Relaxed structures from a DFT study of the etch step *Hf + *OH + HBr(g) → *Hf-Br + H2O(g) (HBr turning OH into H2O; once the site has reacted with 1 HBr) on bare amorphous HfO2

They can include metastable forms and reference structures, such as a clean host or a free molecule. Learned potentials proposed many of the starting structures, and made any amorphous part.

A slab (BrH7Hf28O59), relaxed in r2SCAN+rVV10 with the first 49 atoms held:
95
Lattice="11.0452 0 0 -0.3012 10.8186 0 0 0 27.5" pbc="T T F"
H 3.936 6.808 6
O 4.147 7.473 6.655
H 0.503 1.544 7.021
H 2.618 3.776 7.005
O 1.034 0.885 7.479
O 1.971 3.436 7.627
H 6.892 8.544 7.691
O 1.544 9.102 7.869
O 9.528 8.735 8.066
Hf 3.057 7.979 8.209
H 4.377 10.627 8.22
O 2.018 6.307 8.3
O 4.565 9.685 8.312
O 6.901 8.257 8.61
Hf -0.088 9.996 8.559
O 10.165 4.413 8.75
Hf 2.333 1.742 8.914
O 4.261 1.958 8.916
Hf 1.026 4.792 8.981
H 6.879 6.044 8.958
O 9.872 0.572 9.287
O 6.962 5.309 9.578
O 7.571 2.533 9.751
Hf 8.725 8.243 9.782
O 1.72 0.124 9.932
Hf 5.617 9.168 10.042
O 1.548 3.061 10.13
Hf 8.717 4.309 10.109
O 3.958 7.954 10.117
Hf 5.618 2.347 10.356
O 9.403 6.454 10.389
O 10.53 9.066 10.431
O 5.564 0.263 10.567
Hf 8.797 1.012 10.78
O 7.66 9.826 10.836
O 0.983 5.385 10.872
O 5.046 4.194 10.951
O 6.887 7.56 10.973
O 9.74 2.813 11.215
Hf 6.206 5.764 11.69
O 1.466 8.172 11.661
Hf 0.733 10.249 11.7
Hf -0.152 6.857 11.828
Hf 0.517 3.438 11.92
O 7.726 4.499 11.956
O 4.279 2.079 12.061
O 6.846 1.814 12.203
Hf 3.387 7.977 12.179
O 5.192 9.052 12.168
O 9.945 0.177 12.287
O 4.161 6.139 12.325
O 0.989 1.487 12.373
O 2.828 10.198 12.513
Hf 5.133 0.301 12.624
O 10.328 5.071 12.629
Hf 7.35 8.722 12.745
Hf 4 3.966 12.752
O 9.396 8.079 12.816
O 2.022 4.112 13.143
O 6.741 6.892 13.418
Hf 7.446 3.104 13.639
O 5.766 4.416 13.63
O 6.671 10.45 13.57
O 0.466 9.89 13.759
Hf 10.741 1.03 14.023
O 0.469 6.882 14.002
O -0.072 3.126 14.174
O 3.001 8.141 14.279
O 8.754 1.659 14.406
O 4.489 0.275 14.503
O 3.796 2.858 14.537
Hf 10.384 5.158 14.616
O 8.396 4.703 14.687
Hf 10.143 8.553 14.732
Hf 2.357 10.186 14.815
O 7.926 8.663 14.908
Hf 1.922 3.261 15.004
O 1.528 1.249 15.091
O 6.315 2.484 15.213
O 3.456 5.244 15.179
Hf 7.535 6.488 15.202
Hf 7.627 10.791 15.272
Hf 2.153 6.7 15.436
O 9.657 10.437 15.437
O 9.534 6.786 15.662
Hf 5.091 4.119 15.765
O 0.954 4.926 15.818
O 0.939 8.632 15.96
Hf 4.885 1.044 16.33
O 6.248 5.668 16.347
O 3.057 10.624 16.622
O 6.614 0.123 16.686
H 0.994 8.808 16.91
O 4.431 2.844 17.107
Br 2.855 7.07 17.847

A slab (Br2H8Hf28O59), relaxed in r2SCAN+rVV10 with the first 49 atoms held:
97
Lattice="11.0452 0 0 -0.3012 10.8186 0 0 0 27.5" pbc="T T F"
H 3.936 6.808 6
O 4.147 7.473 6.655
H 0.503 1.544 7.021
H 2.618 3.776 7.005
O 1.034 0.885 7.479
O 1.971 3.436 7.627
H 6.892 8.544 7.691
O 1.544 9.102 7.869
O 9.528 8.735 8.066
Hf 3.057 7.979 8.209
H 4.377 10.627 8.22
O 2.018 6.307 8.3
O 4.565 9.685 8.312
O 6.901 8.257 8.61
Hf -0.088 9.996 8.559
O 10.165 4.413 8.75
Hf 2.333 1.742 8.914
O 4.261 1.958 8.916
Hf 1.026 4.792 8.981
H 6.879 6.044 8.958
O 9.872 0.572 9.287
O 6.962 5.309 9.578
O 7.571 2.533 9.751
Hf 8.725 8.243 9.782
O 1.72 0.124 9.932
Hf 5.617 9.168 10.042
O 1.548 3.061 10.13
Hf 8.717 4.309 10.109
O 3.958 7.954 10.117
Hf 5.618 2.347 10.356
O 9.403 6.454 10.389
O 10.53 9.066 10.431
O 5.564 0.263 10.567
Hf 8.797 1.012 10.78
O 7.66 9.826 10.836
O 0.983 5.385 10.872
O 5.046 4.194 10.951
O 6.887 7.56 10.973
O 9.74 2.813 11.215
Hf 6.206 5.764 11.69
O 1.466 8.172 11.661
Hf 0.733 10.249 11.7
Hf -0.152 6.857 11.828
Hf 0.517 3.438 11.92
O 7.726 4.499 11.956
O 4.279 2.079 12.061
O 6.846 1.814 12.203
Hf 3.387 7.977 12.179
O 5.192 9.052 12.168
O 9.941 0.168 12.286
O 4.154 6.133 12.335
O 0.981 1.486 12.363
O 2.83 10.198 12.514
Hf 5.137 0.3 12.625
O 10.313 5.065 12.607
Hf 7.347 8.723 12.741
Hf 3.993 3.954 12.766
O 9.389 8.078 12.809
O 2.022 4.105 13.162
O 6.735 6.894 13.418
Hf 7.449 3.099 13.63
O 5.758 4.41 13.639
O 6.673 10.452 13.564
O 0.469 9.883 13.756
Hf 10.74 1.028 14.013
O 0.457 6.899 13.972
O -0.082 3.125 14.184
O 3 8.143 14.286
O 8.762 1.662 14.394
O 4.495 0.28 14.501
O 3.776 2.874 14.609
Hf 10.354 5.162 14.583
O 8.37 4.708 14.695
Hf 10.143 8.558 14.717
Hf 2.368 10.201 14.818
O 7.926 8.672 14.9
O 1.526 1.228 15.065
Hf 1.887 3.246 15.065
O 6.319 2.442 15.169
Hf 7.53 6.505 15.203
O 3.463 5.267 15.288
Hf 7.634 10.8 15.262
Hf 2.116 6.697 15.424
O 9.661 10.44 15.437
O 9.531 6.795 15.648
O 0.921 4.991 15.744
Hf 5.122 4.123 15.779
O 0.957 8.624 15.967
Hf 4.931 1.055 16.332
O 6.247 5.698 16.358
O 3.067 10.655 16.627
O 6.632 0.1 16.689
H 0.966 8.795 16.918
O 4.661 2.846 17.182
Br 1.564 2.993 17.948
Br 2.496 6.772 18.001
H 1.857 4.42 18.092

A slab (Br2H8Hf28O59), relaxed in r2SCAN+rVV10 with the first 49 atoms held:
97
Lattice="11.0452 0 0 -0.3012 10.8186 0 0 0 27.5" pbc="T T F"
H 3.936 6.808 6
O 4.147 7.473 6.655
H 0.503 1.544 7.021
H 2.618 3.776 7.005
O 1.034 0.885 7.479
O 1.971 3.436 7.627
H 6.892 8.544 7.691
O 1.544 9.102 7.869
O 9.528 8.735 8.066
Hf 3.057 7.979 8.209
H 4.377 10.627 8.22
O 2.018 6.307 8.3
O 4.565 9.685 8.312
O 6.901 8.257 8.61
Hf -0.088 9.996 8.559
O 10.165 4.413 8.75
Hf 2.333 1.742 8.914
O 4.261 1.958 8.916
Hf 1.026 4.792 8.981
H 6.879 6.044 8.958
O 9.872 0.572 9.287
O 6.962 5.309 9.578
O 7.571 2.533 9.751
Hf 8.725 8.243 9.782
O 1.72 0.124 9.932
Hf 5.617 9.168 10.042
O 1.548 3.061 10.13
Hf 8.717 4.309 10.109
O 3.958 7.954 10.117
Hf 5.618 2.347 10.356
O 9.403 6.454 10.389
O 10.53 9.066 10.431
O 5.564 0.263 10.567
Hf 8.797 1.012 10.78
O 7.66 9.826 10.836
O 0.983 5.385 10.872
O 5.046 4.194 10.951
O 6.887 7.56 10.973
O 9.74 2.813 11.215
Hf 6.206 5.764 11.69
O 1.466 8.172 11.661
Hf 0.733 10.249 11.7
Hf -0.152 6.857 11.828
Hf 0.517 3.438 11.92
O 7.726 4.499 11.956
O 4.279 2.079 12.061
O 6.846 1.814 12.203
Hf 3.387 7.977 12.179
O 5.192 9.052 12.168
O 9.941 0.173 12.286
O 4.158 6.132 12.335
O 0.979 1.489 12.361
O 2.829 10.2 12.513
Hf 5.137 0.299 12.622
O 10.319 5.063 12.613
Hf 7.349 8.722 12.74
Hf 3.995 3.954 12.766
O 9.388 8.079 12.805
O 2.023 4.106 13.163
O 6.735 6.891 13.418
Hf 7.452 3.101 13.631
O 5.76 4.406 13.646
O 6.677 10.454 13.559
O 0.466 9.887 13.752
Hf 10.746 1.032 14.014
O 0.453 6.898 13.979
O -0.074 3.131 14.201
O 3 8.137 14.277
O 8.764 1.666 14.396
O 4.503 0.261 14.5
O 3.784 2.857 14.598
Hf 10.368 5.171 14.594
O 8.382 4.709 14.69
Hf 10.143 8.556 14.718
Hf 2.36 10.2 14.816
O 7.926 8.67 14.898
O 1.535 1.235 15.053
Hf 1.901 3.263 15.064
O 6.324 2.449 15.188
Hf 7.53 6.498 15.201
O 3.451 5.232 15.267
Hf 7.637 10.796 15.257
Hf 2.145 6.705 15.44
O 9.661 10.442 15.433
O 9.526 6.795 15.656
Hf 5.116 4.109 15.778
O 0.919 4.989 15.793
O 0.937 8.636 15.953
Hf 4.931 1.032 16.323
O 6.25 5.673 16.354
O 3.064 10.656 16.624
O 6.638 0.091 16.689
H 0.986 8.801 16.905
O 4.609 2.821 17.181
Br 2.799 7.095 17.875
Br 1.944 2.952 18.008
H 0.562 3.267 18.208

A slab (Br2H8Hf28O59), relaxed in r2SCAN+rVV10 with the first 49 atoms held:
97
Lattice="11.0452 0 0 -0.3012 10.8186 0 0 0 27.5" pbc="T T F"
H 3.936 6.808 6
O 4.147 7.473 6.655
H 0.503 1.544 7.021
H 2.618 3.776 7.005
O 1.034 0.885 7.479
O 1.971 3.436 7.627
H 6.892 8.544 7.691
O 1.544 9.102 7.869
O 9.528 8.735 8.066
Hf 3.057 7.979 8.209
H 4.377 10.627 8.22
O 2.018 6.307 8.3
O 4.565 9.685 8.312
O 6.901 8.257 8.61
Hf -0.088 9.996 8.559
O 10.165 4.413 8.75
Hf 2.333 1.742 8.914
O 4.261 1.958 8.916
Hf 1.026 4.792 8.981
H 6.879 6.044 8.958
O 9.872 0.572 9.287
O 6.962 5.309 9.578
O 7.571 2.533 9.751
Hf 8.725 8.243 9.782
O 1.72 0.124 9.932
Hf 5.617 9.168 10.042
O 1.548 3.061 10.13
Hf 8.717 4.309 10.109
O 3.958 7.954 10.117
Hf 5.618 2.347 10.356
O 9.403 6.454 10.389
O 10.53 9.066 10.431
O 5.564 0.263 10.567
Hf 8.797 1.012 10.78
O 7.66 9.826 10.836
O 0.983 5.385 10.872
O 5.046 4.194 10.951
O 6.887 7.56 10.973
O 9.74 2.813 11.215
Hf 6.206 5.764 11.69
O 1.466 8.172 11.661
Hf 0.733 10.249 11.7
Hf -0.152 6.857 11.828
Hf 0.517 3.438 11.92
O 7.726 4.499 11.956
O 4.279 2.079 12.061
O 6.846 1.814 12.203
Hf 3.387 7.977 12.179
O 5.192 9.052 12.168
O 9.951 0.18 12.289
O 4.164 6.141 12.326
O 0.993 1.492 12.378
O 2.826 10.195 12.516
Hf 5.141 0.305 12.625
O 10.32 5.07 12.629
Hf 3.985 3.965 12.736
O 9.405 8.082 12.799
Hf 7.349 8.716 12.751
O 2.007 4.129 13.141
O 6.757 6.883 13.447
Hf 7.444 3.114 13.638
O 5.75 4.393 13.614
O 6.666 10.455 13.569
O 0.468 9.891 13.763
Hf 10.745 1.036 14.028
O 0.469 6.883 13.998
O -0.075 3.132 14.183
O 2.998 8.13 14.273
O 8.759 1.67 14.402
O 4.482 0.265 14.503
O 3.77 2.842 14.504
Hf 10.362 5.165 14.616
O 8.373 4.724 14.716
Hf 10.138 8.559 14.717
Hf 2.352 10.185 14.806
O 7.945 8.692 14.866
Hf 1.911 3.278 15.003
O 1.53 1.252 15.098
O 6.305 2.445 15.194
O 3.416 5.208 15.182
Hf 7.516 6.524 15.274
Hf 7.63 10.805 15.265
Hf 2.147 6.699 15.425
O 9.661 10.446 15.443
Hf 5.065 4.064 15.733
O 9.537 6.803 15.657
O 0.932 4.945 15.831
O 0.94 8.603 15.972
Hf 4.881 1.006 16.334
O 6.185 5.603 16.304
O 3.055 10.583 16.623
O 6.618 0.112 16.689
H 0.996 8.832 16.909
O 4.405 2.801 17.095
Br 3.065 7.137 17.792
H 5.834 7.587 17.955
Br 7.236 7.892 18.04

A slab (Br2H8Hf28O59), relaxed in r2SCAN+rVV10 with the first 49 atoms held:
97
Lattice="11.0452 0 0 -0.3012 10.8186 0 0 0 27.5" pbc="T T F"
H 3.936 6.808 6
O 4.147 7.473 6.655
H 0.503 1.544 7.021
H 2.618 3.776 7.005
O 1.034 0.885 7.479
O 1.971 3.436 7.627
H 6.892 8.544 7.691
O 1.544 9.102 7.869
O 9.528 8.735 8.066
Hf 3.057 7.979 8.209
H 4.377 10.627 8.22
O 2.018 6.307 8.3
O 4.565 9.685 8.312
O 6.901 8.257 8.61
Hf -0.088 9.996 8.559
O 10.165 4.413 8.75
Hf 2.333 1.742 8.914
O 4.261 1.958 8.916
Hf 1.026 4.792 8.981
H 6.879 6.044 8.958
O 9.872 0.572 9.287
O 6.962 5.309 9.578
O 7.571 2.533 9.751
Hf 8.725 8.243 9.782
O 1.72 0.124 9.932
Hf 5.617 9.168 10.042
O 1.548 3.061 10.13
Hf 8.717 4.309 10.109
O 3.958 7.954 10.117
Hf 5.618 2.347 10.356
O 9.403 6.454 10.389
O 10.53 9.066 10.431
O 5.564 0.263 10.567
Hf 8.797 1.012 10.78
O 7.66 9.826 10.836
O 0.983 5.385 10.872
O 5.046 4.194 10.951
O 6.887 7.56 10.973
O 9.74 2.813 11.215
Hf 6.206 5.764 11.69
O 1.466 8.172 11.661
Hf 0.733 10.249 11.7
Hf -0.152 6.857 11.828
Hf 0.517 3.438 11.92
O 7.726 4.499 11.956
O 4.279 2.079 12.061
O 6.846 1.814 12.203
Hf 3.387 7.977 12.179
O 5.192 9.052 12.168
O 9.97 0.181 12.285
O 4.152 6.142 12.343
O 1.009 1.5 12.388
O 2.83 10.2 12.525
Hf 5.166 0.313 12.632
O 10.316 5.071 12.621
Hf 3.969 3.962 12.721
O 9.42 8.084 12.782
Hf 7.345 8.713 12.763
O 1.99 4.196 13.164
O 6.783 6.864 13.438
O 5.716 4.4 13.636
O 6.654 10.456 13.585
Hf 7.415 3.109 13.659
O 0.471 9.883 13.781
Hf 10.748 1.034 14.034
O 0.45 6.867 14.007
O -0.078 3.132 14.183
O 2.92 8.124 14.248
O 8.763 1.665 14.396
O 4.461 0.317 14.508
O 3.723 2.895 14.478
Hf 10.283 5.14 14.606
O 8.352 4.679 14.672
Hf 10.105 8.552 14.711
O 8.005 8.736 14.824
Hf 2.362 10.219 14.778
Hf 1.887 3.305 15.016
O 1.536 1.263 15.112
O 6.248 2.365 15.154
Hf 7.389 6.525 15.328
Hf 7.65 10.81 15.279
O 3.377 5.222 15.405
Hf 2.061 6.704 15.359
O 9.69 10.457 15.466
O 9.431 6.79 15.633
Hf 5.059 3.991 15.768
O 0.861 4.966 15.856
O 0.91 8.466 16.053
Hf 4.927 0.919 16.375
O 6.427 5.227 16.415
Br 5.44 8.053 16.401
O 3.064 10.489 16.616
O 6.741 0.228 16.774
H 0.955 8.847 16.937
O 4.385 2.688 17.1
Br 2.832 6.883 18.161
H 1.621 6.287 18.65

A slab (Br2H6Hf28O58), relaxed in r2SCAN+rVV10 with the first 49 atoms held:
94
Lattice="11.0452 0 0 -0.3012 10.8186 0 0 0 27.5" pbc="T T F"
H 3.936 6.808 6
O 4.146 7.474 6.655
H 0.503 1.544 7.021
H 2.618 3.776 7.006
O 1.034 0.885 7.479
O 1.971 3.436 7.627
H 6.892 8.544 7.691
O 1.544 9.102 7.87
O 9.528 8.735 8.066
Hf 3.057 7.979 8.209
H 4.377 10.627 8.22
O 2.018 6.307 8.3
O 4.565 9.685 8.312
O 6.901 8.256 8.61
Hf -0.088 9.996 8.558
O 10.165 4.413 8.75
Hf 2.333 1.742 8.914
O 4.261 1.958 8.916
Hf 1.026 4.792 8.981
H 6.879 6.044 8.958
O 9.872 0.572 9.287
O 6.962 5.309 9.578
O 7.57 2.533 9.751
Hf 8.725 8.243 9.782
O 1.72 0.124 9.932
Hf 5.617 9.168 10.042
O 1.548 3.061 10.13
Hf 8.717 4.309 10.109
O 3.958 7.954 10.117
Hf 5.618 2.347 10.356
O 9.403 6.454 10.39
O 10.53 9.066 10.431
O 5.564 0.263 10.567
Hf 8.797 1.012 10.78
O 7.66 9.826 10.836
O 0.983 5.385 10.872
O 5.046 4.194 10.951
O 6.887 7.56 10.973
O 9.74 2.813 11.216
Hf 6.206 5.764 11.69
O 1.466 8.172 11.661
Hf 0.732 10.249 11.7
Hf -0.152 6.857 11.828
Hf 0.517 3.438 11.92
O 7.726 4.499 11.956
O 4.279 2.08 12.061
O 6.846 1.814 12.203
Hf 3.387 7.977 12.179
O 5.192 9.052 12.168
O 9.952 0.155 12.283
O 4.156 6.147 12.305
O 0.984 1.473 12.372
O 2.834 10.208 12.522
Hf 5.147 0.31 12.612
O 10.351 5.077 12.646
Hf 7.338 8.719 12.737
Hf 4.016 3.977 12.781
O 9.383 8.058 12.793
O 2.029 4.048 13.127
O 6.717 6.897 13.408
Hf 7.455 3.116 13.639
O 5.792 4.427 13.625
O 6.681 10.45 13.554
O 0.484 9.851 13.796
Hf 10.728 1.015 14.017
O 0.49 6.891 14.037
O -0.073 3.109 14.178
O 2.978 8.171 14.315
O 8.743 1.652 14.396
O 4.548 0.287 14.497
O 3.815 2.814 14.575
Hf 10.423 5.157 14.633
O 8.434 4.685 14.661
Hf 10.101 8.542 14.705
Hf 2.419 10.244 14.811
O 3.524 5.234 14.903
O 7.92 8.65 14.891
Hf 1.928 3.205 14.986
O 1.519 1.22 15.083
O 6.331 2.562 15.245
Hf 7.552 6.46 15.167
Hf 7.624 10.785 15.263
Hf 2.266 6.624 15.419
O 9.636 10.434 15.401
O 9.522 6.762 15.631
Hf 5.092 4.173 15.785
O 1.031 4.895 15.808
Hf 4.926 1.131 16.317
O 6.318 5.65 16.359
O 3.113 10.722 16.609
O 6.636 0.177 16.685
Br 0.822 8.641 16.761
O 4.44 2.911 17.128
Br 3.444 6.599 17.69

A slab (Br2H6Hf28O58), relaxed in r2SCAN+rVV10 with the first 49 atoms held:
94
Lattice="11.0452 0 0 -0.3012 10.8186 0 0 0 27.5" pbc="T T F"
H 3.94 6.81 6
O 4.15 7.47 6.65
H 0.5 1.54 7.02
H 2.62 3.78 7.01
O 1.03 0.89 7.48
O 1.97 3.44 7.63
H 6.89 8.54 7.69
O 1.54 9.1 7.87
O 9.53 8.74 8.07
Hf 3.06 7.98 8.21
H 4.38 10.63 8.22
O 2.02 6.31 8.3
O 4.56 9.68 8.31
O 6.9 8.26 8.61
Hf -0.09 10 8.56
O 10.17 4.41 8.75
Hf 2.33 1.74 8.91
O 4.26 1.96 8.92
Hf 1.03 4.79 8.98
H 6.88 6.04 8.96
O 9.87 0.57 9.29
O 6.96 5.31 9.58
O 7.57 2.53 9.75
Hf 8.72 8.24 9.78
O 1.72 0.12 9.93
Hf 5.62 9.17 10.04
O 1.55 3.06 10.13
Hf 8.72 4.31 10.11
O 3.96 7.95 10.12
Hf 5.62 2.35 10.36
O 9.4 6.45 10.39
O 10.53 9.07 10.43
O 5.56 0.26 10.57
Hf 8.8 1.01 10.78
O 7.66 9.83 10.84
O 0.98 5.39 10.87
O 5.05 4.19 10.95
O 6.89 7.56 10.97
O 9.74 2.81 11.22
Hf 6.21 5.76 11.69
O 1.47 8.17 11.66
Hf 0.73 10.25 11.7
Hf -0.15 6.86 11.83
Hf 0.52 3.44 11.92
O 7.73 4.5 11.96
O 4.28 2.08 12.06
O 6.85 1.81 12.2
Hf 3.39 7.98 12.18
O 5.19 9.05 12.17
O 9.957 0.154 12.283
O 4.16 6.146 12.304
O 0.986 1.474 12.373
O 2.835 10.208 12.524
Hf 5.145 0.309 12.613
O 10.354 5.077 12.647
Hf 7.338 8.718 12.737
Hf 4.016 3.978 12.781
O 9.383 8.059 12.793
O 2.03 4.051 13.128
O 6.72 6.895 13.407
Hf 7.457 3.112 13.638
O 5.794 4.423 13.624
O 6.679 10.449 13.556
O 0.485 9.851 13.797
Hf 10.729 1.014 14.018
O 0.491 6.892 14.036
O -0.072 3.109 14.178
O 2.979 8.172 14.318
O 8.744 1.65 14.397
O 4.547 0.288 14.499
O 3.814 2.816 14.574
Hf 10.425 5.156 14.633
O 8.436 4.682 14.661
Hf 10.102 8.541 14.705
Hf 2.419 10.242 14.814
O 3.53 5.238 14.902
O 7.92 8.648 14.891
Hf 1.927 3.203 14.986
O 1.519 1.219 15.085
O 6.331 2.557 15.244
Hf 7.554 6.457 15.166
Hf 7.624 10.783 15.263
Hf 2.269 6.623 15.421
O 9.637 10.433 15.401
O 9.522 6.761 15.631
Hf 5.093 4.17 15.784
O 1.034 4.894 15.807
Hf 4.928 1.128 16.32
O 6.321 5.647 16.358
O 3.116 10.718 16.611
O 6.639 0.175 16.687
Br 0.821 8.642 16.761
O 4.442 2.908 17.128
Br 3.442 6.596 17.693

A slab (Br2H6Hf28O58), relaxed in r2SCAN+rVV10 with the first 49 atoms held:
94
Lattice="11.0452 0 0 -0.3012 10.8186 0 0 0 27.5" pbc="T T F"
H 3.94 6.81 6
O 4.15 7.47 6.65
H 0.5 1.54 7.02
H 2.62 3.78 7.01
O 1.03 0.89 7.48
O 1.97 3.44 7.63
H 6.89 8.54 7.69
O 1.54 9.1 7.87
O 9.53 8.74 8.07
Hf 3.06 7.98 8.21
H 4.38 10.63 8.22
O 2.02 6.31 8.3
O 4.56 9.68 8.31
O 6.9 8.26 8.61
Hf -0.09 10 8.56
O 10.17 4.41 8.75
Hf 2.33 1.74 8.91
O 4.26 1.96 8.92
Hf 1.03 4.79 8.98
H 6.88 6.04 8.96
O 9.87 0.57 9.29
O 6.96 5.31 9.58
O 7.57 2.53 9.75
Hf 8.72 8.24 9.78
O 1.72 0.12 9.93
Hf 5.62 9.17 10.04
O 1.55 3.06 10.13
Hf 8.72 4.31 10.11
O 3.96 7.95 10.12
Hf 5.62 2.35 10.36
O 9.4 6.45 10.39
O 10.53 9.07 10.43
O 5.56 0.26 10.57
Hf 8.8 1.01 10.78
O 7.66 9.83 10.84
O 0.98 5.39 10.87
O 5.05 4.19 10.95
O 6.89 7.56 10.97
O 9.74 2.81 11.22
Hf 6.21 5.76 11.69
O 1.47 8.17 11.66
Hf 0.73 10.25 11.7
Hf -0.15 6.86 11.83
Hf 0.52 3.44 11.92
O 7.73 4.5 11.96
O 4.28 2.08 12.06
O 6.85 1.81 12.2
Hf 3.39 7.98 12.18
O 5.19 9.05 12.17
O 9.951 0.137 12.285
O 0.966 1.475 12.343
O 4.122 6.128 12.371
O 2.853 10.221 12.509
Hf 5.16 0.306 12.616
O 10.313 5.057 12.605
Hf 7.322 8.717 12.74
Hf 3.967 3.94 12.787
O 9.364 8.068 12.782
O 2.007 4.147 13.186
O 6.707 6.894 13.412
Hf 7.429 3.096 13.644
O 6.656 10.442 13.579
O 5.743 4.421 13.662
O 0.488 9.808 13.785
O 0.453 6.907 13.932
Hf 10.732 1.001 14.001
O 10.956 3.092 14.219
O 2.979 8.202 14.261
O 8.755 1.643 14.374
O 4.502 0.478 14.472
Hf 10.369 5.124 14.576
O 3.727 3.061 14.723
O 8.385 4.672 14.678
Hf 10.09 8.534 14.665
Hf 2.46 10.287 14.767
O 7.923 8.656 14.88
O 1.556 1.151 14.956
O 6.317 2.446 15.181
Hf 1.815 3.144 15.23
Hf 7.541 6.468 15.183
Hf 2.146 6.662 15.27
Hf 7.648 10.793 15.262
O 9.664 10.413 15.408
O 3.635 5.544 15.638
O 9.524 6.763 15.588
O 0.975 5.03 15.698
Hf 5.153 4.156 15.877
Hf 5.003 1.089 16.377
O 6.367 5.67 16.433
O 3.19 10.622 16.572
O 6.678 0.09 16.705
Br 0.981 8.412 16.838
O 4.803 2.852 17.269
Br 1.488 2.729 17.719

A slab (Br2H6Hf28O58), relaxed in r2SCAN+rVV10 with the first 49 atoms held:
94
Lattice="11.0452 0 0 -0.3012 10.8186 0 0 0 27.5" pbc="T T F"
H 3.936 6.808 6
O 4.147 7.473 6.655
H 0.503 1.544 7.021
H 2.618 3.776 7.005
O 1.034 0.885 7.479
O 1.971 3.436 7.627
H 6.892 8.544 7.691
O 1.544 9.102 7.869
O 9.528 8.735 8.066
Hf 3.057 7.979 8.209
H 4.377 10.627 8.22
O 2.018 6.307 8.3
O 4.565 9.685 8.312
O 6.901 8.257 8.61
Hf -0.088 9.996 8.559
O 10.165 4.413 8.75
Hf 2.333 1.742 8.914
O 4.261 1.958 8.916
Hf 1.026 4.792 8.981
H 6.879 6.044 8.958
O 9.872 0.572 9.287
O 6.962 5.309 9.578
O 7.571 2.533 9.751
Hf 8.725 8.243 9.782
O 1.72 0.124 9.932
Hf 5.617 9.168 10.042
O 1.548 3.061 10.13
Hf 8.717 4.309 10.109
O 3.958 7.954 10.117
Hf 5.618 2.347 10.356
O 9.403 6.454 10.389
O 10.53 9.066 10.431
O 5.564 0.263 10.567
Hf 8.797 1.012 10.78
O 7.66 9.826 10.836
O 0.983 5.385 10.872
O 5.046 4.194 10.951
O 6.887 7.56 10.973
O 9.74 2.813 11.215
Hf 6.206 5.764 11.69
O 1.466 8.172 11.661
Hf 0.733 10.249 11.7
Hf -0.152 6.857 11.828
Hf 0.517 3.438 11.92
O 7.726 4.499 11.956
O 4.279 2.079 12.061
O 6.846 1.814 12.203
Hf 3.387 7.977 12.179
O 5.192 9.052 12.168
O 9.994 0.172 12.274
O 1.024 1.497 12.386
O 4.141 6.142 12.363
O 2.841 10.211 12.522
Hf 5.177 0.316 12.626
O 10.315 5.073 12.618
Hf 3.975 3.951 12.729
O 9.403 8.091 12.762
Hf 7.324 8.71 12.758
O 1.998 4.221 13.176
O 6.782 6.852 13.423
O 5.714 4.399 13.648
O 6.661 10.464 13.565
Hf 7.416 3.107 13.661
O 0.487 9.855 13.82
Hf 10.752 1.027 14.03
O 0.428 6.881 14.011
O -0.074 3.123 14.156
O 2.863 8.149 14.249
O 8.776 1.669 14.374
O 4.498 0.361 14.501
O 3.725 2.906 14.494
Hf 10.261 5.134 14.603
O 8.34 4.656 14.673
Hf 10.048 8.541 14.679
O 7.978 8.739 14.809
Hf 2.407 10.282 14.771
Hf 1.88 3.296 15.021
O 1.537 1.262 15.107
O 6.272 2.351 15.165
Hf 7.954 0 15.264
Hf 7.349 6.516 15.327
Hf 2.086 6.636 15.292
O 9.675 10.45 15.437
O 3.375 5.185 15.519
O 9.384 6.782 15.584
Hf 5.076 3.972 15.804
O 0.849 4.946 15.817
Br 5.347 8.007 16.291
Hf 4.983 0.917 16.397
O 6.445 5.206 16.436
O 3.11 10.538 16.594
O 6.78 0.184 16.785
Br 0.905 8.331 16.894
O 4.45 2.671 17.138
